Computed properties of AgHg2ScSe3S (Cm)

This crystal was modelled from AgHg2GaSe4 (I-42m; itself a constructed crystal) by replacing 25% of the Se by S in an ordered pattern, then replacing Ga by Sc.

Structure relaxed by r2SCAN in our DFT code. Also run on that structure: G0W0@r2SCAN (VASP). Relaxed separately: PBEsol (our DFT code).

Computing times, on virtual CPUs of a shared AMD EPYC server
Method | k-points | One run
r2SCAN (our DFT code) | 6×6×6 | 2.8 min on 1 CPU
PBEsol (our DFT code) | 6×6×6 | 1.8 min on 1 CPU
MS0 (VASP) | 6×6×6 | not given
r2SCAN+rVV10 (our DFT code) | 6×6×6 | 84 s on 1 CPU
HSE06 (our DFT code) | 3×3×3 | 1.7 min on 1 CPU
G0W0@r2SCAN (VASP) | 3×3×3 | not given
evGW@r2SCAN (VASP) | 2×2×2 | not given
One run is the wall time to compute the 8-atom cell from scratch, at fixed geometry with those k-points, plus any analysis of its bands, orbitals and charges, which differs between methods. Semilocal runs correct the energies, forces and stresses of HSE06 (our DFT code) for a coarse k-mesh, and a single run's time leaves them out.

The G0W0@r2SCAN k-mesh misses a band edge, which was reached by a step of 0.15 eV along the r2SCAN bands. Spin-orbit coupling is left out of the properties listed below, though the crystal holds Hg. The formation energy's elemental references include the S8 molecule.

data_AgHg2ScSe3S
_symmetry_space_group_name_H-M 'Cm'
_symmetry_Int_Tables_number 8
_cell_length_a 8.585
_cell_length_b 8.537
_cell_length_c 7.379
_cell_angle_alpha 90
_cell_angle_beta 125.27
_cell_angle_gamma 90
loop_
_atom_site_label
_atom_site_fract_x
_atom_site_fract_y
_atom_site_fract_z
Sc1 0.4954 0 0.0064
S1 0.3867 0 0.2488
Se1 0.3732 0.2461 0.7581
Se2 0.8642 0 0.2304
Ag1 0.0285 0 0.0098
Hg1 0.4894 0.2491 0.4941

Band gap (eV): r2SCAN gives 0.98, G0W0@r2SCAN gives 1.53, PBEsol gives 0.65
Formation energy (eV/atom): r2SCAN gives −0.703, PBEsol gives −0.572
Volume per atom (Å³): r2SCAN gives 27.60, PBEsol gives 26.75
Bulk modulus (GPa): PBEsol gives 54

In r2SCAN the gap is indirect. evGW@r2SCAN tends to overestimate gaps. The self-consistent evGW@r2SCAN in the program VASP gives a band gap of 1.72 eV.

At 0 K, r2SCAN finds no imaginary vibration at the zone centre, though PBEsol finds a vibration that is very soft or unstable.